Relaxed structures from a DFT study of these cases:
- tetrakis(dimethylamido)hafnium adsorbed on a full inhibitor layer of pyridine (bound by pyridine + H* → C5H6N*; 1.4 per nm²) on amorphous TiO2 with 4.1 OH per nm²
- the reaction O-H* + Hf(NMe2)4 → O-Hf(NMe2)3* + HNMe2 (Hf(NMe2)4 = tetrakis(dimethylamido)hafnium) at a full inhibitor layer of pyridine (bound by pyridine + H* → C5H6N*; 1.4 per nm²) on amorphous TiO2 with 4.1 OH per nm²
- the reaction [C5H5N]H* + Hf(NMe2)4 → [C5H5N]Hf(NMe2)3* + HNMe2 (Hf(NMe2)4 = tetrakis(dimethylamido)hafnium) at a full inhibitor layer of pyridine (bound by pyridine + H* → C5H6N*; 1.4 per nm²) on amorphous TiO2 with 4.1 OH per nm²
- tetrakis(dimethylamido)hafnium adsorbed on a full inhibitor layer of pyridine (bound by pyridine + H* → C5H6N*; 1.4 per nm²), less one molecule per cell, on amorphous TiO2 with 4.1 OH per nm²
- the reaction O-H* + Hf(NMe2)4 → O-Hf(NMe2)3* + HNMe2 (Hf(NMe2)4 = tetrakis(dimethylamido)hafnium) at a full inhibitor layer of pyridine (bound by pyridine + H* → C5H6N*; 1.4 per nm²), less one molecule per cell, on amorphous TiO2 with 4.1 OH per nm²
- the reaction [C5H5N]H* + Hf(NMe2)4 → [C5H5N]Hf(NMe2)3* + HNMe2 (Hf(NMe2)4 = tetrakis(dimethylamido)hafnium) at a full inhibitor layer of pyridine (bound by pyridine + H* → C5H6N*; 1.4 per nm²), less one molecule per cell, on amorphous TiO2 with 4.1 OH per nm²

They can include metastable forms and reference structures, such as a clean host or a free molecule. Learned potentials proposed many of the starting structures, and made any amorphous part.

A slab (C13H35HfN5O75Ti36), relaxed in r2SCAN+rVV10 with the first 47 atoms held:
165
Lattice="13 0 0 -6.5 11.2583 0 0 0 30" pbc="T T F"
O 7.145 3.862 6
O -3.152 5.491 6.403
O 4.19 3.112 6.476
O 3.922 0.177 6.751
Ti 8.773 4.061 6.781
O -2.293 8.465 6.923
O 9.6 2.466 7.042
Ti 5.65 3.967 7.07
Ti -2.344 6.75 7.475
Ti 3.905 1.723 7.724
O 5.365 5.664 7.66
Ti -2.189 10.043 7.885
O -0.652 6.258 7.987
Ti 9.406 1.253 8.396
O 8.118 4.448 8.43
O 4.618 8.38 8.356
O 4.009 11.092 8.418
O 5.609 2.754 8.466
O 7.615 0.843 8.588
O 2.293 1.978 8.579
O -0.467 9.516 8.633
O -3.709 9.711 8.83
Ti 5.281 6.845 9.042
O 4.681 0.531 9.054
O -3.212 6.684 9.059
O 7.301 7.459 9.077
O 1.489 4.777 9.332
O 6.505 10.214 9.357
Ti 4.756 9.804 9.48
Ti 6.247 1.338 9.596
Ti 8.244 5.801 9.605
Ti 0.101 5.889 9.558
Ti -5.105 9.102 9.731
O 9.809 2.031 9.945
O 3.756 6.204 9.909
Ti 1.299 1.832 10.098
Ti 0.307 9.35 10.187
O 2.165 9.78 10.227
O -0.526 1.768 10.281
O 6.402 5.481 10.282
O 0.693 7.411 10.531
Ti 2.87 4.807 10.566
O -1.097 5.112 10.661
O 4.293 3.589 10.766
O 5.373 8.192 10.752
O -0.17 11.157 10.923
O 1.778 0.325 10.963
O 6.773 2.568 11.088
Ti 10.989 1.422 11.201
O 8.886 5.037 11.155
O 1.808 3.084 11.332
O -1.391 8.985 11.264
O 4.397 10.715 11.275
Ti 5.807 4.258 11.437
O -4.382 8.786 11.439
Ti -2.462 4.958 11.824
Ti 2.684 10.111 11.952
O 8.784 0.716 12.133
O 10.667 3.067 12.133
O 1.957 5.506 12.108
Ti 1.495 7.296 12.306
Ti -2.815 8.581 12.346
O 4.679 5.59 12.361
Ti 5.071 7.509 12.37
O 3.123 8.12 12.36
O 0.946 9.323 12.423
O -2.479 6.765 12.516
Ti 2.159 0.073 12.709
Ti 7.452 1.784 12.662
Ti -0.728 10.333 12.684
O -2.695 10.62 12.762
O 6.811 6.992 12.942
O 11.916 1.231 13.062
Ti 1.866 3.396 13.19
O 6.301 3.903 13.329
O 6.298 0.68 13.513
O 2.16 1.648 13.571
O 5.422 8.912 13.59
O -5.585 10.327 13.592
Ti -1.449 2.987 13.839
O -2.202 4.764 13.777
O 0.473 6.883 13.86
O -1.194 9.041 13.908
O 0.269 3.667 13.956
H 0.308 5.933 13.97
Ti 7.314 8.359 13.981
O 3.442 10.523 13.989
Ti 5.431 10.824 13.951
O 8.352 2.588 14.122
O -3.789 8.183 14.09
O 3.228 4.026 14.237
Ti 4.752 4.949 14.179
Ti -2.988 6.404 14.41
O 4.354 6.674 14.657
O 8.45 5.607 14.95
H 7.124 0.422 15.009
Ti 7.434 4.136 15.017
O 10.787 2.484 15.368
O 1.321 9.069 15.35
Ti -0.332 8.256 15.454
Ti 2.708 10.148 15.611
O 5.766 11.167 15.571
O 7.843 0.427 15.675
O 5.817 4.593 15.701
O -1.889 6.773 15.735
O 6.831 8.06 15.707
H -3.754 10.166 15.738
Ti 9.073 1.93 15.797
H 0.725 0.182 16.022
H 0.061 5.112 15.968
H 1.759 5.618 16.05
Ti 5.038 7.682 16.025
C -3.678 11.187 16.094
H -1.559 11.217 16.201
C 4.038 0.54 16.332
N 1.679 0.602 16.283
O 3.952 9.045 16.404
O 8.15 3.251 16.533
C 0.81 5.58 16.604
H 10.868 0.37 16.708
C 1.668 1.882 16.684
O 9.893 0.423 16.794
C 4.053 1.863 16.754
H 0.69 2.34 16.771
H -4.163 7.867 16.832
O -1.193 9.024 16.771
H 4.994 2.372 16.929
C 2.852 2.542 16.934
H -1.624 4.319 16.932
N 0.389 6.91 17.013
H 2.834 3.579 17.238
H 5.315 5.71 17.229
H 2.405 7.473 17.355
H 0.954 4.934 17.484
O 4.971 6.589 17.472
H 8.524 5.674 17.672
N -3.911 7.708 17.809
Hf -1.594 7.282 17.937
C 1.439 7.486 17.863
C -1.822 4.146 17.988
H 10.22 3.609 18.054
H 7.204 6.782 18.136
H 1.199 8.516 18.129
C 8.266 6.557 18.252
H -3.705 9.762 18.252
H -1.047 3.464 18.378
H 7.624 9.147 18.364
C -4.322 8.917 18.55
N -1.876 5.389 18.725
H 1.546 6.907 18.791
H -1.586 10.212 18.872
H 8.479 6.361 19.302
N -1.126 8.309 19.643
H -4.172 8.744 19.616
C -1.157 9.755 19.763
H -0.142 10.163 19.884
H 9.754 4.557 20.099
C -2.302 5.123 20.087
H -1.563 4.519 20.636
H -2.46 6.047 20.645
H -1.74 10.074 20.64
H -0.287 6.664 20.662
C -0.428 7.738 20.781
H 0.567 8.193 20.892
H -0.97 7.91 21.723

A slab (C11H28HfN4O75Ti36), relaxed in r2SCAN+rVV10 with the first 47 atoms held:
155
Lattice="13 0 0 -6.5 11.2583 0 0 0 30" pbc="T T F"
O 7.145 3.862 6
O -3.152 5.491 6.403
O 4.19 3.112 6.476
O 3.922 0.177 6.751
Ti 8.773 4.061 6.781
O -2.293 8.465 6.923
O 9.6 2.466 7.042
Ti 5.65 3.967 7.07
Ti -2.344 6.75 7.475
Ti 3.905 1.723 7.724
O 5.365 5.664 7.66
Ti -2.189 10.043 7.885
O -0.652 6.258 7.987
Ti 9.406 1.253 8.396
O 8.118 4.448 8.43
O 4.618 8.38 8.356
O 4.009 11.092 8.418
O 5.609 2.754 8.466
O 7.615 0.843 8.588
O 2.293 1.978 8.579
O -0.467 9.516 8.633
O -3.709 9.711 8.83
Ti 5.281 6.845 9.042
O 4.681 0.531 9.054
O -3.212 6.684 9.059
O 7.301 7.459 9.077
O 1.489 4.777 9.332
O 6.505 10.214 9.357
Ti 4.756 9.804 9.48
Ti 6.247 1.338 9.596
Ti 8.244 5.801 9.605
Ti 0.101 5.889 9.558
Ti -5.105 9.102 9.731
O 9.809 2.031 9.945
O 3.756 6.204 9.909
Ti 1.299 1.832 10.098
Ti 0.307 9.35 10.187
O 2.165 9.78 10.227
O -0.526 1.768 10.281
O 6.402 5.481 10.282
O 0.693 7.411 10.531
Ti 2.87 4.807 10.566
O -1.097 5.112 10.661
O 4.293 3.589 10.766
O 5.373 8.192 10.752
O -0.17 11.157 10.923
O 1.778 0.325 10.963
O 6.772 2.568 11.083
Ti 10.989 1.434 11.208
O 8.891 5.047 11.157
O 1.812 3.08 11.336
O -1.391 8.99 11.257
O 4.393 10.726 11.273
Ti 5.804 4.261 11.445
O -4.392 8.784 11.432
Ti -2.458 4.965 11.833
Ti 2.684 10.115 11.953
O 8.772 0.709 12.137
O 10.656 3.079 12.145
O 1.953 5.506 12.103
Ti 1.497 7.291 12.302
Ti -2.83 8.586 12.329
O 4.677 5.579 12.382
Ti 5.08 7.503 12.364
O 3.117 8.106 12.358
O 0.941 9.326 12.422
O -2.475 6.777 12.517
Ti 2.16 0.077 12.717
Ti 7.448 1.795 12.664
Ti -0.734 10.361 12.655
O -2.69 10.611 12.762
O 6.808 6.981 12.95
O 11.891 1.243 13.079
Ti 1.871 3.391 13.196
O 6.309 3.879 13.33
O 6.283 0.691 13.501
O 5.435 8.928 13.527
O 2.174 1.644 13.586
O -5.582 10.341 13.6
O -2.182 4.791 13.789
Ti -1.467 3.008 13.862
O 0.267 3.656 13.943
O 0.471 6.843 13.87
O -1.163 9.052 13.911
Ti 5.433 10.825 13.937
H 0.254 5.9 13.954
Ti 7.293 8.359 13.989
O 3.448 10.488 13.986
O 8.37 2.564 14.121
O -3.805 8.203 14.051
Ti 4.758 4.944 14.204
O 3.216 4.042 14.252
Ti -3.015 6.443 14.41
O 4.386 6.663 14.717
O 8.445 5.575 14.913
H 7.127 0.358 15.01
Ti 7.443 4.104 15.025
Ti -0.29 8.228 15.342
O 1.387 8.948 15.325
O 10.788 2.513 15.41
Ti 2.74 10.092 15.61
O 5.728 11.133 15.57
O 7.86 0.354 15.656
O 5.826 4.555 15.709
O -1.892 6.905 15.675
O 6.798 8.058 15.699
Ti 9.08 1.886 15.793
H 1.1 5.078 15.974
H -3.786 10.058 16.009
H 0.685 0.083 16.101
Ti 5.057 7.626 16.127
H -0.661 4.995 16.182
C -3.725 11.108 16.275
N 1.621 0.524 16.368
H -1.61 11.19 16.429
C 3.973 0.502 16.496
O 8.151 3.188 16.536
O 3.944 8.993 16.453
H 10.877 0.327 16.697
C 1.577 1.829 16.669
H 0.589 2.273 16.68
C 0.271 5.284 16.665
O -1.024 9.133 16.74
O 9.901 0.381 16.784
C 3.955 1.854 16.816
C 2.742 2.526 16.91
H 4.884 2.391 16.975
H 2.359 6.8 16.99
H 2.7 3.581 17.141
N 0.251 6.691 17.051
H 5.465 5.69 17.397
H 0.418 4.643 17.548
H 7.986 5.986 17.471
O 5.065 6.555 17.585
H 9.487 5.082 17.691
C 1.535 7.007 17.682
Hf -1.521 7.614 17.883
H 1.592 8.058 17.96
C 8.845 5.845 18.141
H 7.887 8.356 18.16
N -3.432 7.078 18.339
H 1.696 6.404 18.585
C -4.283 8.138 18.848
H 0.458 9.724 18.896
H -3.707 9.062 18.99
H 8.46 5.441 19.089
N -0.903 8.328 19.689
H 8.281 7.878 19.824
C 0.129 9.335 19.862
H 1.006 8.94 20.394
H -0.25 10.184 20.448
H -2.266 7.217 20.839
C -1.464 7.944 20.972
H -1.875 8.815 21.504
H -0.702 7.497 21.627

A slab (C13H35HfN5O75Ti36), relaxed in r2SCAN+rVV10 with the first 47 atoms held:
165
Lattice="13 0 0 -6.5 11.2583 0 0 0 30" pbc="T T F"
O 7.145 3.862 6
O -3.152 5.491 6.403
O 4.19 3.112 6.476
O 3.922 0.177 6.751
Ti 8.773 4.061 6.781
O -2.293 8.465 6.923
O 9.6 2.466 7.042
Ti 5.65 3.967 7.07
Ti -2.344 6.75 7.475
Ti 3.905 1.723 7.724
O 5.365 5.664 7.66
Ti -2.189 10.043 7.885
O -0.652 6.258 7.987
Ti 9.406 1.253 8.396
O 8.118 4.448 8.43
O 4.618 8.38 8.356
O 4.009 11.092 8.418
O 5.609 2.754 8.466
O 7.615 0.843 8.588
O 2.293 1.978 8.579
O -0.467 9.516 8.633
O -3.709 9.711 8.83
Ti 5.281 6.845 9.042
O 4.681 0.531 9.054
O -3.212 6.684 9.059
O 7.301 7.459 9.077
O 1.489 4.777 9.332
O 6.505 10.214 9.357
Ti 4.756 9.804 9.48
Ti 6.247 1.338 9.596
Ti 8.244 5.801 9.605
Ti 0.101 5.889 9.558
Ti -5.105 9.102 9.731
O 9.809 2.031 9.945
O 3.756 6.204 9.909
Ti 1.299 1.832 10.098
Ti 0.307 9.35 10.187
O 2.165 9.78 10.227
O -0.526 1.768 10.281
O 6.402 5.481 10.282
O 0.693 7.411 10.531
Ti 2.87 4.807 10.566
O -1.097 5.112 10.661
O 4.293 3.589 10.766
O 5.373 8.192 10.752
O -0.17 11.157 10.923
O 1.778 0.325 10.963
O 6.782 2.579 11.065
Ti 10.992 1.428 11.208
O 8.891 5.051 11.16
O 1.806 3.083 11.339
O -1.363 8.974 11.33
O 4.389 10.725 11.27
Ti 5.809 4.261 11.445
O -4.411 8.716 11.419
Ti -2.457 4.947 11.829
Ti 2.68 10.138 11.971
O 8.771 0.725 12.15
O 10.653 3.067 12.149
O 1.962 5.507 12.113
Ti 1.521 7.305 12.278
Ti -2.875 8.565 12.309
O 4.69 5.575 12.391
Ti 5.103 7.499 12.373
O 3.134 8.109 12.352
O 0.939 9.345 12.435
O -2.443 6.769 12.518
Ti -0.737 10.401 12.642
Ti 2.157 0.094 12.73
Ti 7.458 1.848 12.666
O -2.704 10.568 12.747
O 6.841 6.97 12.954
O 11.907 1.243 13.066
Ti 1.877 3.413 13.206
O 6.345 3.879 13.322
O 6.254 0.763 13.452
O 2.174 1.664 13.582
O 5.459 8.888 13.568
O -5.567 10.315 13.567
O -2.156 4.772 13.772
H 0.082 6.016 13.837
O 0.441 6.918 13.817
Ti -1.444 2.971 13.862
Ti 5.447 10.809 13.945
O 0.282 3.664 13.971
Ti 7.326 8.345 13.998
O 3.438 10.427 13.966
O 8.386 2.58 14.137
O -3.74 8.191 14.054
O -1.067 9.322 14.145
Ti 4.785 4.926 14.21
O 3.222 4.042 14.297
Ti -2.918 6.422 14.415
O 4.406 6.642 14.718
H 7.146 0.316 14.95
O 8.542 5.571 15.003
Ti 7.504 4.117 15.06
Ti -0.296 8.252 15.347
O 10.776 2.487 15.392
O 1.462 8.807 15.404
H -2.926 10.074 15.432
H 4.974 0.88 15.482
O -1.637 6.858 15.537
O 7.881 0.302 15.59
Ti 2.757 10.032 15.607
O 5.667 11.121 15.553
O 5.866 4.563 15.707
H 1.515 6.119 15.747
O 6.849 8.021 15.704
Ti 9.084 1.848 15.797
C 4.055 0.818 16.049
C -3.234 10.932 16.017
Ti 5.099 7.609 16.117
H -0.434 4.642 16.204
H 1.921 3.961 16.363
O 3.993 8.961 16.465
O 8.174 3.164 16.553
H 10.879 0.289 16.656
H -5.101 10.073 16.691
C -4.429 10.921 16.721
O 9.901 0.345 16.78
C 3.642 1.893 16.811
C 1.736 5.925 16.798
H 4.242 2.795 16.88
H 2.778 6.175 16.984
O -0.706 8.897 17.015
H -0.138 3.145 17.106
C 0.04 4.222 17.093
N 1.492 4.504 17.112
H 5.48 5.664 17.376
H 1.11 6.545 17.44
H -1.54 8.624 17.412
C 1.728 0.781 17.462
N 2.504 1.875 17.532
O 5.058 6.518 17.574
H 0.809 0.812 18.032
H -0.415 4.695 17.967
H 5.63 2.064 19.089
H 3.084 6.596 19.125
Hf 2.118 3.608 19.175
H 4.098 1.251 19.425
H -0.931 3.126 19.5
H 1.575 7.436 19.515
H 12.09 1.359 19.565
H 5.881 4.42 19.585
C 4.744 2.072 19.74
N 4.062 3.355 19.69
C 2.277 6.661 19.857
C -0.541 2.272 20.057
N 0.907 2.3 20.133
N 1.613 5.384 20.057
H 4.497 5.379 20.113
C 4.955 4.395 20.175
H 1.135 0.216 20.456
H -0.232 6.255 20.635
H 5.087 1.854 20.761
H 2.716 7.02 20.8
C 1.404 1.181 20.912
H 2.49 1.22 21.006
C 0.527 5.55 21.007
H -0.992 2.302 21.059
H 5.239 4.213 21.221
H 0.041 4.599 21.221
H 0.983 1.191 21.926
H 0.899 5.955 21.959

A slab (C11H28HfN4O75Ti36), relaxed in r2SCAN+rVV10 with the first 47 atoms held:
155
Lattice="13 0 0 -6.5 11.2583 0 0 0 30" pbc="T T F"
O 7.145 3.862 6
O -3.152 5.491 6.403
O 4.19 3.112 6.476
O 3.922 0.177 6.751
Ti 8.773 4.061 6.781
O -2.293 8.465 6.923
O 9.6 2.466 7.042
Ti 5.65 3.967 7.07
Ti -2.344 6.75 7.475
Ti 3.905 1.723 7.724
O 5.365 5.664 7.66
Ti -2.189 10.043 7.885
O -0.652 6.258 7.987
Ti 9.406 1.253 8.396
O 8.118 4.448 8.43
O 4.618 8.38 8.356
O 4.009 11.092 8.418
O 5.609 2.754 8.466
O 7.615 0.843 8.588
O 2.293 1.978 8.579
O -0.467 9.516 8.633
O -3.709 9.711 8.83
Ti 5.281 6.845 9.042
O 4.681 0.531 9.054
O -3.212 6.684 9.059
O 7.301 7.459 9.077
O 1.489 4.777 9.332
O 6.505 10.214 9.357
Ti 4.756 9.804 9.48
Ti 6.247 1.338 9.596
Ti 8.244 5.801 9.605
Ti 0.101 5.889 9.558
Ti -5.105 9.102 9.731
O 9.809 2.031 9.945
O 3.756 6.204 9.909
Ti 1.299 1.832 10.098
Ti 0.307 9.35 10.187
O 2.165 9.78 10.227
O -0.526 1.768 10.281
O 6.402 5.481 10.282
O 0.693 7.411 10.531
Ti 2.87 4.807 10.566
O -1.097 5.112 10.661
O 4.293 3.589 10.766
O 5.373 8.192 10.752
O -0.17 11.157 10.923
O 1.778 0.325 10.963
O 6.778 2.572 11.068
Ti 10.993 1.431 11.21
O 8.89 5.048 11.159
O 1.804 3.08 11.345
O -1.378 8.987 11.301
O 4.387 10.725 11.275
Ti 5.81 4.26 11.442
O -4.393 8.736 11.423
Ti -2.46 4.951 11.83
Ti 2.676 10.136 11.969
O 8.76 0.723 12.149
O 10.669 3.071 12.142
O 1.959 5.507 12.109
Ti 1.512 7.297 12.288
Ti -2.855 8.574 12.33
O 4.692 5.57 12.388
Ti 5.094 7.495 12.368
O 3.124 8.103 12.353
O 0.931 9.346 12.434
O -2.447 6.77 12.524
Ti -0.744 10.41 12.623
Ti 2.147 0.094 12.726
Ti 7.45 1.845 12.673
O -2.703 10.602 12.743
O 6.833 6.97 12.948
O 11.897 1.245 13.078
Ti 1.863 3.408 13.212
O 6.356 3.875 13.319
O 6.254 0.749 13.468
O 2.142 1.658 13.596
O 5.439 8.887 13.557
O -5.585 10.318 13.559
O -2.212 4.758 13.777
O 0.465 6.882 13.847
Ti -1.449 2.984 13.871
H 0.173 5.956 13.908
Ti 5.429 10.804 13.938
O 0.266 3.693 13.98
Ti 7.317 8.35 13.986
O -1.14 9.218 14.042
O 3.422 10.43 13.965
O 8.392 2.574 14.135
O -3.762 8.19 14.06
Ti 4.789 4.915 14.204
O 3.239 4.023 14.255
Ti -2.95 6.418 14.416
O 4.411 6.625 14.725
H 7.135 0.321 14.947
O 8.511 5.575 15.026
Ti 7.501 4.106 15.061
Ti -0.34 8.233 15.302
O 10.784 2.471 15.402
O 1.397 8.849 15.38
O -1.677 6.846 15.542
O 7.861 0.31 15.599
Ti 2.726 10.026 15.6
O 5.654 11.092 15.556
O 5.86 4.523 15.71
O 6.836 8.051 15.693
H -2.42 10.468 15.658
Ti 9.086 1.838 15.789
C 3.573 0.064 16.092
H 5.33 1.323 16.137
H 2.192 6.305 16.14
Ti 5.094 7.615 16.113
H 1.097 4.919 16.236
H -4.888 10.393 16.18
C 2.215 0.011 16.38
C 4.273 1.237 16.353
O 3.941 8.936 16.463
H 10.871 0.245 16.613
O 8.182 3.15 16.556
C 1.383 5.864 16.733
H 0.495 6.513 16.68
O 9.895 0.324 16.767
C 1.604 1.124 16.921
C 3.604 2.306 16.912
O -0.817 8.962 16.927
H 0.537 1.127 17.112
H 4.116 3.24 17.12
N 2.288 2.251 17.207
H 5.547 5.669 17.307
H -1.623 8.627 17.331
H 10.655 4.056 17.372
O 5.124 6.51 17.552
H -1.291 5.416 17.77
N 1.748 5.649 18.118
C -1.705 4.483 18.152
H 11.272 1.76 18.278
H 2.993 7.33 18.381
N -0.643 3.566 18.521
Hf 1.338 3.763 18.566
C 2.11 6.863 18.821
H 1.283 7.584 18.783
C -1.144 2.3 19.032
H -2.341 4.714 19.017
H -0.317 1.643 19.338
H 3.797 4.168 19.574
H 11.218 2.446 19.914
H 2.324 6.634 19.866
N 2.015 3.387 20.412
C 3.43 3.725 20.512
H 4.049 2.845 20.727
H 3.61 4.473 21.294
H 0.407 2.677 21.547
C 1.47 2.897 21.656
H 1.978 1.98 21.987
H 1.582 3.64 22.457
